Relaxed structures from a DFT study of these cases:
- an O vacancy with added H near the interface of La-doped HfO2/SiO2 on Si(001)
- an O vacancy near the interface of La-doped HfO2/SiO2 on Si(001)

They can include metastable forms and reference structures, such as a clean host or a free molecule. Learned potentials proposed many of the starting structures, and made any amorphous part.

A periodic cell (H5Hf29La4O127Si122, charge +3), relaxed in r2SCAN:
287
Lattice="10.8885 0 0 0 10.8885 0 -0.2157 0.2866 38.3443" pbc="T T T"
Si 7.37 1.467 0.177
Si 6.468 6.547 0.333
Si 3.587 9.434 0.329
Si 9.263 3.922 0.516
Si 4.342 4.301 0.512
Si 1.698 6.974 0.506
Si 10.001 10.002 0.498
Si 0.746 0.909 0.638
Si 5.559 2.58 1.514
Si 5.367 8.274 1.522
Si 8.031 5.46 1.739
Si 0.019 8.16 1.658
Si 8.291 0.037 1.791
Si 10.803 2.735 1.827
Si 2.543 10.873 1.819
Si 2.83 5.468 1.87
Si 4.083 1.364 2.959
Si 9.483 6.824 3
Si 6.779 9.54 2.96
Si 6.756 3.999 3.062
Si 1.365 4.091 3.088
Si 4.14 6.926 3.114
Si 9.49 1.424 3.246
Si 1.29 9.468 3.187
Si 2.744 2.713 4.395
Si 5.443 5.447 4.407
Si 10.852 5.467 4.389
Si 8.129 8.18 4.366
Si 5.418 10.888 4.352
Si 8.098 2.754 4.526
Si 2.713 8.166 4.499
Si 10.857 10.886 4.508
Si 6.736 1.343 5.797
Si 1.383 1.359 5.797
Si 4.058 4.103 5.764
Si 9.517 4.12 5.795
Si 1.326 6.789 5.796
Si 6.82 6.795 5.766
Si 9.467 9.516 5.788
Si 4.089 9.553 5.784
Si -0.009 2.736 7.125
Si 5.398 2.735 7.136
Si 2.691 5.428 7.139
Si -0.031 8.172 7.133
Si 5.44 8.161 7.117
Si 8.123 10.876 7.137
Si 8.17 5.463 7.16
Si 2.735 10.89 7.16
Si 4.062 1.379 8.517
Si 9.5 1.359 8.47
Si 1.345 4.076 8.505
Si 6.787 4.082 8.489
Si 4.068 6.8 8.477
Si 9.525 6.82 8.511
Si 1.353 9.519 8.496
Si 6.785 9.52 8.5
Si 8.119 2.69 9.845
Si 5.426 5.445 9.845
Si 0.005 5.458 9.848
Si 8.148 8.164 9.849
Si 0.006 10.919 9.826
Si 5.446 10.909 9.847
Si 2.686 2.712 9.868
Si 2.71 8.14 9.858
Si 9.518 4.061 11.131
Si 9.524 9.556 11.143
Si 4.064 4.066 11.194
Si 6.793 6.8 11.209
Si 4.087 9.54 11.166
Si 1.342 1.367 11.253
Si 6.756 1.364 11.278
Si 1.372 6.768 11.256
Si 8.157 5.364 12.49
Si -0.011 8.219 12.498
Si 5.438 8.204 12.536
Si 8.195 10.878 12.55
Si 5.332 2.726 12.642
Si -0.051 2.769 12.565
Si 2.732 5.349 12.619
Si 2.76 10.878 12.558
Si 9.534 6.77 13.751
Si 9.507 1.386 13.92
Si 6.777 4.083 13.923
Si 4.107 6.8 13.869
Si 6.833 9.54 13.917
Si 1.367 9.55 13.883
Si 1.349 3.984 14.049
Si 3.964 1.357 14.089
Si 0.369 0.389 15.096
Si 0.277 5.773 15.098
Si 2.531 7.948 15.143
Si 7.976 7.85 15.09
Si 5.7 0.24 15.229
Si 7.889 2.483 15.231
Si 5.693 5.721 15.206
Si 2.03 2.098 15.404
O 1.392 6.866 15.633
O 6.83 6.837 15.713
O 6.787 1.366 15.751
H 5.067 5.168 16.44
O 8.894 8.318 16.4
O 10.456 5.335 16.525
H -0.041 10.837 16.455
O 8.515 3.175 16.602
O 3.233 8.481 16.557
O 5.139 10.401 16.607
O 2.041 2.258 17.115
Si 3.897 9.712 17.325
O 2.781 10.755 17.791
Si 8.295 3.792 18.048
O 7.324 5.117 18.033
Si 9.024 8.19 17.965
Si 10.595 5.518 18.086
Si 1.994 1.167 18.314
O 10.028 7.005 18.571
O 7.596 7.78 18.646
O 9.541 9.577 18.572
O 9.678 4.342 18.744
O 1.214 5.455 18.667
O 0.499 0.656 18.767
O 4.492 9.146 18.776
O 7.611 2.678 18.986
Si 6.964 6.333 18.994
O 5.37 6.559 19.142
Si 10.352 10.586 19.525
Si 4.42 7.769 19.641
O 2.658 1.667 19.727
O 5.606 1.079 19.789
O 2.912 7.218 19.789
Si 2.092 5.83 19.942
Si 6.561 2.312 20.128
O 3.204 4.688 20.199
O 9.341 0.562 20.411
O 5.722 3.697 20.468
O 7.664 5.941 20.485
O 0.211 9.509 20.578
Hf 4.645 10.578 20.833
O 2.759 9.859 20.917
O 5.08 8.404 20.999
Si 4.396 4.306 21.202
O 1.034 5.979 21.228
H 7.288 6.382 21.276
La 9.841 7.486 21.401
O 7.378 2.107 21.547
O 8.29 9.119 21.615
Hf 2.311 1.956 21.651
Si 1.388 9.826 21.719
O 1.148 3.5 21.776
Hf 8.269 0.261 22.011
O 5.04 5.55 22.027
O 6.217 10.505 22.107
O 1.051 0.449 22.289
O 3.868 3.231 22.275
O 3.921 0.769 22.362
Hf 6.487 8.512 22.502
Si 1.13 4.908 22.552
La 7.103 4.216 22.77
O 7.513 6.778 22.932
O 1.181 8.723 22.867
O 2.429 5.473 23.348
O 10.665 4.798 23.445
O 9.495 0.652 23.468
O 9.879 7.625 23.613
Hf 4.263 6.204 23.873
O 4.955 8.059 23.866
O 2.135 2.06 24.003
Hf 4.114 1.672 24.173
O 5.935 2.561 24.158
O 7.302 9.243 24.227
Hf 0.348 1.129 24.354
O 5.872 5.117 24.49
Hf 8.307 7.475 24.835
Hf 0.429 8.432 24.808
O 1.029 10.387 25.195
O 4.24 10.809 25.165
O 0.522 6.435 25.436
Hf 10.557 4.6 25.5
O 10.33 2.495 25.572
O 8.707 5.588 25.553
Hf 5.821 9.508 25.616
O 3.889 6.095 25.827
Hf 5.901 3.678 25.921
O 9.584 8.699 25.938
O 2.002 8.245 26.128
O 4.203 2.65 26.208
O 6.757 7.689 26.262
O 7.631 3.017 26.461
O 1.355 4.364 26.715
Hf 2.735 10.076 26.656
Hf 2.076 6.266 26.77
O 4.418 8.734 26.845
O 6.906 10.515 26.96
O 1.827 0.995 27.186
O 6.201 5.159 27.323
Hf 5.145 6.93 27.399
Hf 9.185 2.198 27.477
O 9.799 4.313 27.543
O 9.787 0.279 27.571
Hf 8.176 5.543 27.656
Hf 8.904 9.273 27.904
Hf 3.326 2.066 27.995
O 4.203 11.026 27.988
O 8.785 7.281 28.134
O 3.544 6.088 28.329
O 0.846 6.386 28.39
O 1.863 9.611 28.498
Hf 6.209 0.397 28.732
O -0.093 2.36 28.762
Hf 0.7 4.26 28.822
Hf 0.516 0.368 28.997
O 7.695 1.916 28.975
O 2.514 3.521 29.133
O 5.13 2.2 29.18
O 5.702 7.277 29.287
O 10.391 9.333 29.271
O 7.598 9.81 29.383
O 8.007 4.86 29.55
O 2.396 1.025 29.721
Hf 1.138 7.843 29.813
O 3.201 8.061 30.052
Hf 3.274 10.079 30.109
O 5.286 10.217 30.215
Hf 6.753 3.376 30.275
Hf 4.066 6.191 30.305
O 5.143 4.498 30.533
O -0.118 4.69 30.679
O 2.056 5.811 30.748
Hf 6.466 8.587 30.734
O 8.098 7.563 30.874
O -0.07 0.673 30.991
O 10.607 7.281 31.029
Hf 9.075 5.889 31.153
O 1.403 9.371 31.225
La 3.609 2.375 31.312
O 6.128 2.041 31.727
O 1.182 2.978 31.79
Si 1.322 4.726 31.819
O 5.143 7.362 31.805
La 9.72 9.249 31.826
O 7.882 4.215 31.966
O 3.363 10.875 31.967
Si 0.065 1.808 32.15
O 9.421 2.256 32.349
O 2.997 4.452 32.481
O 7.214 9.562 32.494
O 0.664 5.322 33.149
O 9.2 6.461 33.089
Si 8.521 3.312 33.183
Hf 2.249 9.664 33.152
O 3.072 7.882 33.306
Si 6.024 1.977 33.365
Si 4.616 7.423 33.372
O 0.574 1.244 33.599
O 4.787 3.056 33.624
O 5.755 0.46 33.832
Si 3.948 4.488 33.826
O 0.217 9.693 33.819
O 4.802 5.872 33.854
Si 6.461 9.857 33.932
O 7.368 2.558 34.017
Si 10.183 5.57 34
O 5.452 8.585 34.125
O 9.45 4.126 34.189
O 3.055 10.571 34.672
Si 0.012 11.061 34.747
O 9.395 0.553 35.182
O 3.11 4.418 35.151
O 7.41 9.873 35.233
O 10.562 6.152 35.421
O 2.743 1.978 35.963
O 0.97 10.97 36.034
Si 2.599 0.365 36.056
Si 2.478 3.522 36.345
Si 8.269 10.823 36.25
O 0.927 3.985 36.407
Si 0.126 5.36 36.77
O 7.264 0.962 37.022
O 9.135 9.977 37.321
O 3.449 10.619 37.272
H 6.908 7.345 37.443
O 1.049 6.41 37.531
O 9.691 4.985 37.576
H 0.94 1.721 37.67
O 3.244 3.877 37.686
O 8.065 3.07 38.208
O 5.14 5.699 38.185
O 2.452 8.434 38.241

A periodic cell (H5Hf29La4O127Si122, charge +3), relaxed in r2SCAN:
287
Lattice="10.8885 0 0 0 10.8885 0 -0.2157 0.2866 38.3443" pbc="T T T"
Si 7.349 1.454 0.181
Si 6.429 6.524 0.328
Si 3.566 9.425 0.356
Si 9.252 3.903 0.507
Si 4.311 4.28 0.541
Si 1.683 6.966 0.511
Si 9.983 9.992 0.503
Si 0.729 0.901 0.645
Si 5.543 2.565 1.527
Si 5.346 8.257 1.531
Si 8.013 5.446 1.724
Si -0.001 8.149 1.662
Si 8.271 0.025 1.795
Si 10.782 2.723 1.834
Si 2.517 10.863 1.838
Si 2.807 5.464 1.887
Si 4.063 1.353 2.97
Si 9.459 6.812 2.997
Si 6.759 9.528 2.963
Si 6.744 3.991 3.063
Si 1.341 4.081 3.096
Si 4.119 6.919 3.127
Si 1.264 9.456 3.198
Si 9.468 1.413 3.252
Si 2.721 2.704 4.401
Si 5.426 5.436 4.41
Si 10.827 5.457 4.391
Si 8.108 8.168 4.367
Si 5.397 10.875 4.358
Si 8.078 2.745 4.531
Si 2.69 8.158 4.509
Si 10.832 10.875 4.516
Si 1.361 1.35 5.801
Si 6.714 1.334 5.8
Si 4.037 4.094 5.767
Si 9.495 4.111 5.8
Si 1.301 6.778 5.799
Si 6.799 6.786 5.77
Si 4.067 9.545 5.791
Si 9.442 9.505 5.793
Si -0.031 2.727 7.129
Si 5.376 2.725 7.139
Si 2.668 5.419 7.141
Si 5.417 8.151 7.121
Si 10.833 8.163 7.136
Si 8.099 10.867 7.141
Si 8.148 5.454 7.163
Si 2.713 10.883 7.164
Si 4.039 1.372 8.521
Si 9.476 1.352 8.473
Si 1.322 4.067 8.508
Si 6.765 4.073 8.488
Si 4.044 6.791 8.48
Si 9.501 6.811 8.514
Si 1.33 9.509 8.495
Si 6.76 9.511 8.503
Si 8.095 2.685 9.848
Si 5.406 5.435 9.844
Si -0.016 10.91 9.823
Si 5.421 10.901 9.85
Si 2.663 2.707 9.872
Si -0.019 5.45 9.851
Si 2.684 8.131 9.859
Si 8.123 8.155 9.851
Si 9.491 4.059 11.135
Si 9.501 9.549 11.138
Si 4.045 4.059 11.195
Si 6.767 6.791 11.211
Si 4.059 9.533 11.167
Si 1.317 1.358 11.251
Si 6.73 1.359 11.278
Si 1.347 6.76 11.257
Si 8.13 5.361 12.499
Si -0.04 8.21 12.495
Si 5.407 8.194 12.534
Si 8.175 10.874 12.54
Si 5.306 2.718 12.648
Si 10.813 2.76 12.559
Si 2.718 5.347 12.617
Si 2.734 10.872 12.559
Si 9.507 6.771 13.761
Si 9.479 1.382 13.916
Si 6.747 4.078 13.929
Si 4.081 6.8 13.883
Si 1.336 9.543 13.877
Si 6.808 9.536 13.896
Si 1.338 3.971 14.03
Si 3.937 1.345 14.095
Si 0.335 0.377 15.091
Si 0.267 5.757 15.073
Si 7.936 7.856 15.088
Si 5.681 0.224 15.22
Si 7.861 2.476 15.231
Si 5.666 5.714 15.217
Si 2.497 7.954 15.15
Si 1.995 2.083 15.403
O 1.363 6.86 15.629
O 6.762 1.352 15.744
O 6.8 6.837 15.707
O 8.809 8.362 16.419
H 5.044 5.163 16.453
O 10.462 5.264 16.486
H -0.07 10.826 16.453
O 8.486 3.163 16.599
O 3.162 8.514 16.569
O 5.143 10.353 16.587
O 1.983 2.236 17.112
Si 3.9 9.704 17.34
O 2.859 10.8 17.856
Si 8.276 3.788 18.045
O 7.327 5.122 18.039
Si 10.606 5.467 18.042
Si 9.006 8.163 17.964
Si 1.975 1.167 18.331
O 10.047 6.969 18.494
O 1.22 5.44 18.634
O 9.687 4.309 18.722
O 9.555 9.501 18.653
O 0.509 0.571 18.774
O 7.659 7.729 18.775
O 4.515 9.103 18.764
O 7.585 2.678 18.983
Si 7.012 6.259 19.131
O 5.404 6.524 19.179
Si 4.45 7.734 19.644
Si 10.368 10.539 19.583
O 2.578 1.742 19.738
O 5.585 1.08 19.788
O 2.93 7.198 19.777
Si 2.071 5.838 19.923
Si 6.542 2.311 20.132
O 3.139 4.663 20.221
O 9.357 0.544 20.442
O 5.68 3.696 20.459
O 7.694 5.898 20.568
O 0.204 9.466 20.658
Hf 4.642 10.567 20.833
O 2.75 9.875 20.901
O 5.074 8.405 21.005
La 9.578 7.405 21.11
Si 4.363 4.317 21.199
O 0.98 6.008 21.185
O 7.381 2.133 21.535
O 8.322 9.139 21.648
Hf 2.283 1.995 21.667
Si 1.407 9.827 21.754
O 1.081 3.52 21.871
Hf 8.264 0.307 22.044
O 4.992 5.604 21.968
O 6.224 10.491 22.101
O 1.056 0.466 22.297
O 3.919 0.807 22.322
O 3.844 3.272 22.307
La 7.169 4.488 22.516
Si 1.11 4.98 22.531
Hf 6.511 8.489 22.474
O 1.328 8.8 22.983
O 7.601 6.854 23.052
O 2.411 5.542 23.319
O 10.633 4.983 23.444
O 9.514 0.677 23.491
H 10.292 6.485 23.592
O 10.032 7.462 23.556
Hf 4.271 6.239 23.834
O 4.991 8.085 23.859
O 2.156 2.074 24.013
Hf 4.163 1.72 24.119
O 5.988 2.548 24.119
O 7.326 9.296 24.211
Hf 0.375 1.154 24.361
O 5.894 5.157 24.386
Hf 0.531 8.48 24.833
Hf 8.307 7.543 24.876
O 4.269 10.836 25.101
O 1.079 10.436 25.243
O 0.58 6.462 25.448
O 10.392 2.554 25.572
Hf 10.604 4.614 25.579
O 8.782 5.664 25.58
Hf 5.84 9.563 25.583
Hf 6.006 3.707 25.79
O 3.916 6.149 25.791
O 9.635 8.786 25.849
O 4.275 2.75 26.159
O 6.77 7.715 26.21
O 2.034 8.29 26.177
O 7.724 3.098 26.469
Hf 2.798 10.139 26.648
O 1.41 4.389 26.755
Hf 2.131 6.28 26.762
O 4.46 8.764 26.828
O 7.017 10.477 26.963
O 1.892 1.052 27.199
O 6.258 5.208 27.24
Hf 5.177 6.942 27.363
Hf 9.23 2.273 27.526
O 9.836 0.356 27.552
O 9.868 4.387 27.586
Hf 8.212 5.589 27.646
O 4.354 0.243 27.788
Hf 8.883 9.377 27.846
Hf 3.435 2.111 27.926
O 8.779 7.376 28.057
O 3.598 6.042 28.29
O 0.899 6.419 28.392
O 1.916 9.68 28.507
Hf 6.225 0.409 28.714
O -0.023 2.425 28.788
Hf 0.825 4.33 28.924
Hf 0.575 0.448 28.973
O 7.736 1.934 28.974
O 2.594 3.466 29.118
O 5.187 2.213 29.192
O 10.407 9.411 29.222
O 5.691 7.29 29.267
O 7.615 9.837 29.396
O 7.997 4.891 29.538
O 2.513 0.985 29.721
Hf 1.037 7.969 29.692
O 3.085 7.987 30.024
O 5.236 10.195 30.145
Hf 3.224 10.029 30.241
Hf 6.764 3.384 30.268
Hf 4.049 6.182 30.264
O 5.149 4.505 30.553
O 2.078 5.503 30.634
O -0.162 4.643 30.739
Hf 6.471 8.593 30.706
O 10.597 7.267 30.934
O 8.089 7.553 30.866
O -0.025 0.664 30.974
Hf 9.075 5.868 31.145
La 3.639 2.396 31.292
O 1.389 9.334 31.28
O 6.147 2.039 31.723
O 1.195 2.934 31.819
O 5.1 7.399 31.768
Si 1.329 4.654 31.864
La 9.712 9.196 31.862
O 7.898 4.201 31.958
O 3.346 10.842 32.053
Si 0.076 1.765 32.16
O 9.436 2.224 32.36
O 7.211 9.56 32.479
O 2.979 4.416 32.572
O 9.238 6.505 33.071
Si 8.542 3.298 33.174
O 0.689 5.349 33.156
Hf 2.219 9.629 33.229
O 3.059 7.852 33.327
Si 6.045 1.974 33.363
Si 4.612 7.419 33.352
O 0.573 1.179 33.604
O 4.818 3.051 33.632
O 5.763 0.457 33.825
O 4.832 5.869 33.819
Si 3.983 4.479 33.863
O 0.182 9.646 33.875
Si 6.459 9.851 33.921
O 7.393 2.55 34.016
Si 10.197 5.594 33.991
O 5.448 8.581 34.103
O 9.466 4.146 34.156
O 3.056 10.522 34.733
Si -0.009 11.034 34.778
O 9.38 0.553 35.203
O 3.236 4.427 35.245
O 7.407 9.861 35.223
O 10.548 6.165 35.423
O 2.736 1.972 35.953
Si 2.589 0.361 36.089
O 0.958 10.964 36.058
O 0.948 4.001 36.341
Si 8.248 10.81 36.258
Si 2.494 3.515 36.362
Si 0.127 5.351 36.757
O 7.236 0.943 37.026
O 9.114 9.963 37.326
O 3.434 10.637 37.317
H 6.856 7.321 37.431
O 1.04 6.395 37.536
O 9.701 4.938 37.559
H 0.93 1.724 37.681
O 3.175 3.825 37.758
O 8.048 3.053 38.204
O 5.098 5.673 38.188
O 2.432 8.431 38.246

A periodic cell (H5Hf29La4O127Si122, charge +1), relaxed in r2SCAN:
287
Lattice="10.8885 0 0 0 10.8885 0 -0.2157 0.2866 38.3443" pbc="T T T"
Si 7.334 1.504 0.146
Si 6.419 6.604 0.32
Si 3.552 9.48 0.283
Si 9.237 3.97 0.465
Si 4.29 4.352 0.504
Si 1.637 7.02 0.455
Si 9.936 10.04 0.494
Si 0.677 0.963 0.601
Si 5.52 2.633 1.495
Si 5.315 8.33 1.514
Si 10.869 8.214 1.649
Si 8.003 5.512 1.702
Si 2.496 0.044 1.764
Si 8.241 0.095 1.791
Si 10.75 2.786 1.813
Si 2.769 5.528 1.847
Si 4.029 1.422 2.935
Si 6.718 4.063 3.038
Si 9.436 6.882 2.986
Si 6.723 9.602 2.956
Si 1.31 4.15 3.075
Si 4.078 6.987 3.099
Si 9.436 1.489 3.242
Si 1.252 9.54 3.161
Si 5.361 0.066 4.346
Si 2.695 2.775 4.381
Si 5.396 5.51 4.387
Si 10.802 5.529 4.385
Si 8.081 8.241 4.357
Si 10.813 0.063 4.495
Si 8.047 2.824 4.523
Si 2.663 8.239 4.49
Si 1.334 1.427 5.793
Si 6.681 1.414 5.794
Si 4.011 4.168 5.753
Si 9.464 4.19 5.799
Si 1.275 6.861 5.79
Si 6.768 6.861 5.759
Si 4.035 9.623 5.787
Si 9.421 9.583 5.78
Si 8.076 0.058 7.132
Si 5.346 2.807 7.141
Si 10.83 2.805 7.127
Si 2.645 5.5 7.132
Si 5.392 8.231 7.117
Si 10.808 8.244 7.138
Si 2.682 0.075 7.168
Si 8.117 5.538 7.168
Si 9.449 1.432 8.476
Si 4.009 1.454 8.53
Si 1.295 4.152 8.505
Si 6.735 4.156 8.5
Si 4.019 6.871 8.48
Si 9.472 6.9 8.524
Si 1.298 9.594 8.509
Si 6.736 9.594 8.502
Si -0.051 0.108 9.847
Si 5.402 0.097 9.856
Si 2.629 2.795 9.882
Si 8.071 2.764 9.858
Si -0.045 5.533 9.858
Si 5.376 5.523 9.861
Si 2.664 8.214 9.865
Si 8.098 8.252 9.869
Si 9.469 4.136 11.149
Si 4.009 4.146 11.213
Si 6.744 6.883 11.228
Si 4.043 9.616 11.176
Si 9.459 9.653 11.183
Si 6.709 1.441 11.298
Si 1.282 1.454 11.274
Si 1.324 6.847 11.264
Si 8.107 5.441 12.509
Si -0.064 8.296 12.506
Si 8.139 0.095 12.616
Si 10.776 2.852 12.606
Si 2.683 5.435 12.641
Si 5.396 8.293 12.562
Si 2.716 10.963 12.56
Si 5.279 2.799 12.658
Si 9.49 6.844 13.767
Si 6.715 4.162 13.939
Si 4.062 6.89 13.889
Si 1.313 9.644 13.871
Si 9.439 1.509 14.012
Si 6.774 9.627 13.972
Si 3.918 1.427 14.107
Si 1.302 4.069 14.076
Si 0.328 0.472 15.112
Si 0.234 5.863 15.136
Si 7.947 7.932 15.116
Si 2.486 8.062 15.143
Si 5.649 5.804 15.23
Si 5.628 0.317 15.31
Si 7.796 2.619 15.346
Si 1.998 2.181 15.428
O 1.353 6.97 15.601
O 6.811 6.895 15.699
O 6.71 1.46 15.8
O 8.886 8.401 16.388
H -0.067 10.861 16.448
H 5.043 5.242 16.465
O 3.166 8.604 16.534
O 10.457 5.455 16.577
O 8.286 3.388 16.721
O 5.046 10.501 16.674
O 2.058 2.359 17.108
Si 3.808 9.785 17.41
O 2.665 10.834 17.798
Si 8.928 8.344 17.981
Si 10.56 5.673 18.148
Si 8.194 3.977 18.214
Si 1.92 1.277 18.332
O 7.277 5.31 18.341
O 9.429 9.772 18.506
O 0.362 0.872 18.636
O 9.933 7.149 18.588
O 7.464 7.982 18.557
O 9.663 4.462 18.767
O 1.168 5.627 18.762
O 4.37 9.148 18.8
O 7.585 2.835 19.167
Si 6.867 6.612 19.214
O 5.243 6.679 19.161
Si 10.323 10.725 19.463
O 2.55 1.74 19.755
Si 4.326 7.854 19.788
O 5.795 0.98 19.934
Si 2.067 5.796 20.099
O 2.85 7.223 20.071
O 3.213 4.661 20.193
Si 6.614 2.296 20.328
O 0.37 9.622 20.257
O 9.403 0.614 20.513
O 5.608 3.552 20.713
O 7.4 6.609 20.749
O 2.941 9.861 20.898
O 5.179 8.475 21.055
Hf 4.797 10.615 21.105
O 0.506 3.124 21.342
Si 4.297 4.295 21.342
O 0.983 5.671 21.347
La 9.993 7.51 21.447
Si 1.467 9.814 21.484
Hf 2.108 2.025 21.681
O 7.503 2.138 21.691
Si 10.624 4.485 21.718
O 8.522 9.23 21.687
O 4.996 5.552 22.089
Hf 8.414 0.329 22.193
O 1.155 0.328 22.253
O 3.926 0.979 22.327
Hf 6.844 8.32 22.347
O 3.47 3.448 22.44
O 1.082 8.571 22.405
O 6.348 10.428 22.422
La 7.355 4.616 22.524
O 7.909 6.809 23.133
H 10.172 2.916 23.376
O 10.279 3.881 23.501
O 2.741 6.869 23.541
O 9.724 0.722 23.578
O 10.268 7.375 23.755
Hf 4.541 6.362 23.91
O 5.377 8.109 23.852
O 1.939 2.058 23.966
O 5.787 2.615 24.065
Hf 4.013 1.791 24.206
O 7.623 9.145 24.337
Hf 1.226 7.795 24.369
O 6.284 5.18 24.472
Hf 0.585 0.781 24.648
O 1.418 9.837 24.905
Hf 8.689 7.502 24.983
O 4.213 10.828 24.979
O 0.957 5.811 25.209
Hf 5.882 9.728 25.253
Hf 10.682 4.236 25.605
O 9.074 5.537 25.636
O 10.4 2.15 25.776
Hf 5.998 3.692 25.79
O 4.183 5.8 25.817
O 4.215 2.687 26.181
O 2.208 7.834 26.267
O 9.86 8.485 26.259
O 7.712 2.979 26.382
O 4.759 8.654 26.527
O 1.904 0.844 26.592
Hf 2.768 9.801 26.553
O 6.677 10.862 26.666
O 1.502 3.921 26.842
Hf 2.322 5.85 26.761
O 7.413 7.425 26.804
O 6.325 5.057 27.349
Hf 5.38 6.862 27.342
Hf 9.127 1.964 27.469
O 9.87 4.089 27.548
Hf 8.303 5.483 27.566
O 9.658 10.905 27.741
Hf 3.166 1.959 27.796
O 4.038 10.868 27.914
Hf 8.973 8.813 28
O 3.789 5.912 28.256
O 1.043 6.099 28.346
O 1.676 9.546 28.361
Hf 6.109 0.335 28.537
O 9.229 6.839 28.691
O 10.716 2.125 28.819
Hf 0.67 4.032 28.848
O 7.581 1.784 28.935
O 4.999 2.103 29.032
O 7.394 9.617 29.058
O 2.511 3.358 29.151
Hf 0.317 11.037 29.188
O 5.743 7.238 29.271
O 8.03 4.648 29.433
O 2.234 0.894 29.528
O 10.31 9.156 29.495
Hf 1.094 7.708 29.664
O 3.161 7.983 29.743
Hf 3.202 10.005 29.955
Hf 6.689 3.299 30.145
O 5.208 10.196 30.133
Hf 4.095 6.161 30.217
O 5.092 4.433 30.493
Hf 6.436 8.626 30.644
O -0.091 4.629 30.667
O 2.131 5.762 30.788
Hf 9.061 5.881 30.845
O 8.063 7.593 30.904
O 10.696 7.141 31.025
La 3.568 2.325 31.142
O 1.484 9.244 31.138
O -0.108 0.516 31.18
O 6.092 1.999 31.637
O 1.164 2.894 31.729
O 5.056 7.434 31.718
O 7.828 4.26 31.846
Si 1.325 4.672 31.802
O 3.311 10.887 31.834
La 9.729 8.951 32.011
Si 0.032 1.785 32.186
O 9.42 2.337 32.277
O 2.934 4.313 32.508
O 7.217 9.585 32.451
O 9.244 6.524 32.935
Si 8.464 3.376 33.062
Hf 2.26 9.697 33.053
O 0.653 5.231 33.15
Si 6.006 1.958 33.267
Si 4.59 7.432 33.296
O 3.057 7.922 33.329
O 4.796 3.033 33.585
O 0.51 1.334 33.685
O 4.771 5.861 33.721
O 5.733 0.452 33.786
Si 3.952 4.448 33.765
O 0.278 9.729 33.847
O 7.36 2.543 33.899
Si 10.137 5.594 33.884
Si 6.447 9.858 33.87
O 9.317 4.209 34.126
O 5.464 8.562 34.072
O 3.033 10.651 34.6
Si 0.024 11.082 34.77
O 9.397 0.524 35.23
O 3.22 4.441 35.169
O 7.371 9.885 35.208
O 10.497 6.184 35.331
Si 2.604 0.398 36.005
O 2.731 2.015 35.995
O 0.981 10.989 36.066
Si 8.226 10.818 36.233
Si 2.485 3.574 36.309
O 0.939 4.064 36.326
Si 0.087 5.411 36.672
O 7.237 0.982 37.013
O 3.463 10.633 37.222
H 6.844 7.409 37.428
O 9.04 9.965 37.35
O 9.68 4.992 37.516
O 0.963 6.485 37.475
H 0.82 1.803 37.63
O 3.169 3.93 37.704
O 8.021 3.115 38.192
O 5.089 5.755 38.188
O 2.409 8.479 38.222
